Relaxed structures from a DFT study of the etch step HF(g) → F (on 1 Ga) + H (on 1 As) (HF splitting its H-F bond, starting over Ga and As) on bare GaAs(110)

They can include metastable forms, forms that only their symmetry keeps from distorting, and reference structures, such as a clean host or a free molecule. Many lattices were held, and may come from another functional. Learned potentials proposed many of the starting structures, and made any amorphous part.

A slab (30 As, 1 F, 30 Ga and 1 H atoms), relaxed in r2SCAN+rVV10 with the first 24 atoms held:
62
Lattice="11.9803 0 0 0 11.2952 0 0 0 22.5" pbc="T T F"
As 1.997 1.584 6
As 5.99 1.583 6
As 9.984 1.584 6
As 1.997 7.231 6
As 5.99 7.231 6
As 9.984 7.231 6
Ga 0 0.397 6.671
Ga 3.993 0.396 6.671
Ga 7.987 0.396 6.671
Ga 0 6.044 6.671
Ga 3.993 6.044 6.671
Ga 7.987 6.044 6.671
Ga 1.996 2.787 8.159
Ga 5.99 2.787 8.159
Ga 9.984 2.787 8.159
As 0 4.211 8.239
As 3.993 4.21 8.239
As 7.987 4.21 8.239
Ga 1.997 8.434 8.158
Ga 5.99 8.434 8.159
Ga 9.984 8.434 8.158
As 0 9.858 8.238
As 3.993 9.858 8.238
As 7.987 9.858 8.238
As 1.987 1.428 10.23
As 5.985 1.433 10.238
As 9.99 1.424 10.23
Ga 0.003 5.637 10.243
Ga 3.977 5.643 10.232
Ga 8.004 5.65 10.226
As 1.991 7.083 10.24
As 5.991 7.061 10.209
As 9.992 7.085 10.241
Ga 3.982 11.291 10.243
Ga 7.987 11.293 10.247
Ga 0.003 11.276 10.251
As 0.018 4.19 12.229
As 3.98 4.16 12.201
As 7.982 4.171 12.191
Ga 5.943 8.538 12.164
Ga 10.001 2.766 12.307
Ga 9.979 8.447 12.308
Ga 2.025 8.458 12.299
As 0.004 9.864 12.273
As 3.97 9.933 12.251
As 7.986 9.877 12.268
Ga 1.996 2.706 12.35
Ga 5.982 2.72 12.362
Ga 7.968 0.438 13.85
Ga 3.752 5.925 13.791
Ga 8.172 5.931 13.788
Ga 0.002 6.015 13.798
Ga 0.038 0.422 13.856
As 5.961 6.959 14.104
Ga 4.023 0.133 14.22
As 2.032 1.575 14.509
As 5.985 1.603 14.513
As 9.994 1.598 14.475
As 10.013 7.25 14.507
As 1.943 7.278 14.513
H 5.935 7.92 15.266
F 4.114 10.158 15.503

A slab (30 As, 1 F, 30 Ga and 1 H atoms), relaxed in r2SCAN+rVV10 with the first 24 atoms held:
62
Lattice="11.9803 0 0 0 11.2952 0 0 0 22.5" pbc="T T F"
As 1.997 1.584 6
As 5.99 1.583 6
As 9.984 1.584 6
As 1.997 7.231 6
As 5.99 7.231 6
As 9.984 7.231 6
Ga 0 0.397 6.671
Ga 3.993 0.396 6.671
Ga 7.987 0.396 6.671
Ga 0 6.044 6.671
Ga 3.993 6.044 6.671
Ga 7.987 6.044 6.671
Ga 1.996 2.787 8.159
Ga 5.99 2.787 8.159
Ga 9.984 2.787 8.159
As 0 4.211 8.239
As 3.993 4.21 8.239
As 7.987 4.21 8.239
Ga 1.997 8.434 8.158
Ga 5.99 8.434 8.159
Ga 9.984 8.434 8.158
As 0 9.858 8.238
As 3.993 9.858 8.238
As 7.987 9.858 8.238
Ga 3.99 0.008 10.225
Ga 7.99 0.002 10.235
As 1.994 1.437 10.238
As 5.993 1.438 10.236
As 9.984 1.44 10.239
Ga 0.01 5.633 10.245
Ga 3.989 5.635 10.24
Ga 8.002 5.642 10.236
As 1.999 7.077 10.233
As 5.996 7.061 10.216
As 9.995 7.077 10.235
Ga 0.001 11.294 10.24
As 0.022 4.19 12.241
As 3.997 4.188 12.233
As 7.984 4.226 12.245
Ga 5.985 8.445 12.246
As 0.01 9.858 12.235
As 3.998 9.864 12.193
As 7.992 9.859 12.229
Ga 6.003 2.772 12.327
Ga 9.988 2.793 12.319
Ga 2.009 8.436 12.3
Ga 9.99 8.441 12.298
Ga 2.016 2.736 12.351
Ga 0.032 0.386 13.826
Ga 8.011 0.401 13.803
Ga 3.948 6.029 13.779
Ga 11.977 6.038 13.789
Ga 8.013 6.076 13.803
Ga 4.059 0.257 13.926
As 5.953 7.231 14.406
As 2.048 1.526 14.506
As 6.02 1.582 14.474
As 10.009 1.583 14.473
As 1.983 7.24 14.469
As 9.998 7.26 14.478
H 4.982 9.154 15.28
F 4.467 9.924 15.539

A slab (30 As, 1 F, 30 Ga and 1 H atoms), relaxed in r2SCAN+rVV10 with the first 24 atoms held:
62
Lattice="11.9803 0 0 0 11.2952 0 0 0 22.5" pbc="T T F"
As 1.997 1.584 6
As 5.99 1.583 6
As 9.984 1.584 6
As 1.997 7.231 6
As 5.99 7.231 6
As 9.984 7.231 6
Ga 0 0.397 6.671
Ga 3.993 0.396 6.671
Ga 7.987 0.396 6.671
Ga 0 6.044 6.671
Ga 3.993 6.044 6.671
Ga 7.987 6.044 6.671
Ga 1.996 2.787 8.159
Ga 5.99 2.787 8.159
Ga 9.984 2.787 8.159
As 0 4.211 8.239
As 3.993 4.21 8.239
As 7.987 4.21 8.239
Ga 1.997 8.434 8.158
Ga 5.99 8.434 8.159
Ga 9.984 8.434 8.158
As 0 9.858 8.238
As 3.993 9.858 8.238
As 7.987 9.858 8.238
Ga 7.996 0 10.23
As 1.995 1.433 10.233
As 5.984 1.415 10.208
As 9.988 1.432 10.237
Ga 0.002 5.634 10.24
Ga 3.985 5.649 10.241
Ga 7.991 5.653 10.235
As 1.987 7.08 10.232
As 5.988 7.083 10.241
As 9.994 7.079 10.23
Ga 0.004 11.287 10.244
Ga 3.975 11.284 10.244
Ga 5.98 2.851 12.194
As 0.014 4.194 12.232
As 7.996 4.22 12.237
As 7.992 9.825 12.203
As 3.98 9.884 12.227
Ga 2.003 2.741 12.331
Ga 9.988 2.789 12.305
As 3.968 4.224 12.251
Ga 2.014 8.432 12.306
Ga 5.948 8.435 12.324
Ga 10.009 8.427 12.303
As 0.012 9.87 12.251
Ga 8.155 0.311 13.791
Ga 0.023 0.403 13.845
Ga 0.006 6.043 13.785
Ga 3.981 6.071 13.828
Ga 7.973 6.072 13.791
As 5.955 1.295 14.112
Ga 3.77 0.013 14.2
As 1.979 1.619 14.511
As 10.01 1.614 14.505
As 9.987 7.232 14.462
As 1.979 7.252 14.48
As 5.986 7.253 14.493
H 6.121 2.244 15.277
F 3.955 10.217 15.602
